Relaxed crystal structures

Sr2P2S6 (R-3), relaxed in r2SCAN+rVV10:
{"group": "R-3", "cell": {"a": 6.627, "c": 19.081}, "sites": [["Sr", "6c", 0, 0, 0.2177], ["P", "6c", 0, 0, 0.4427], ["S", "18f", 0.1108, 0.3337, 0.5852]]}

YbPSe3 (R-3), relaxed in r2SCAN+rVV10:
{"group": "R-3", "cell": {"a": 6.721, "c": 20.071}, "sites": [["Yb", "6c", 0, 0, 0.1717], ["P", "6c", 0, 0, 0.4439], ["Se", "18f", 0.0156, 0.3235, 0.5879]]}
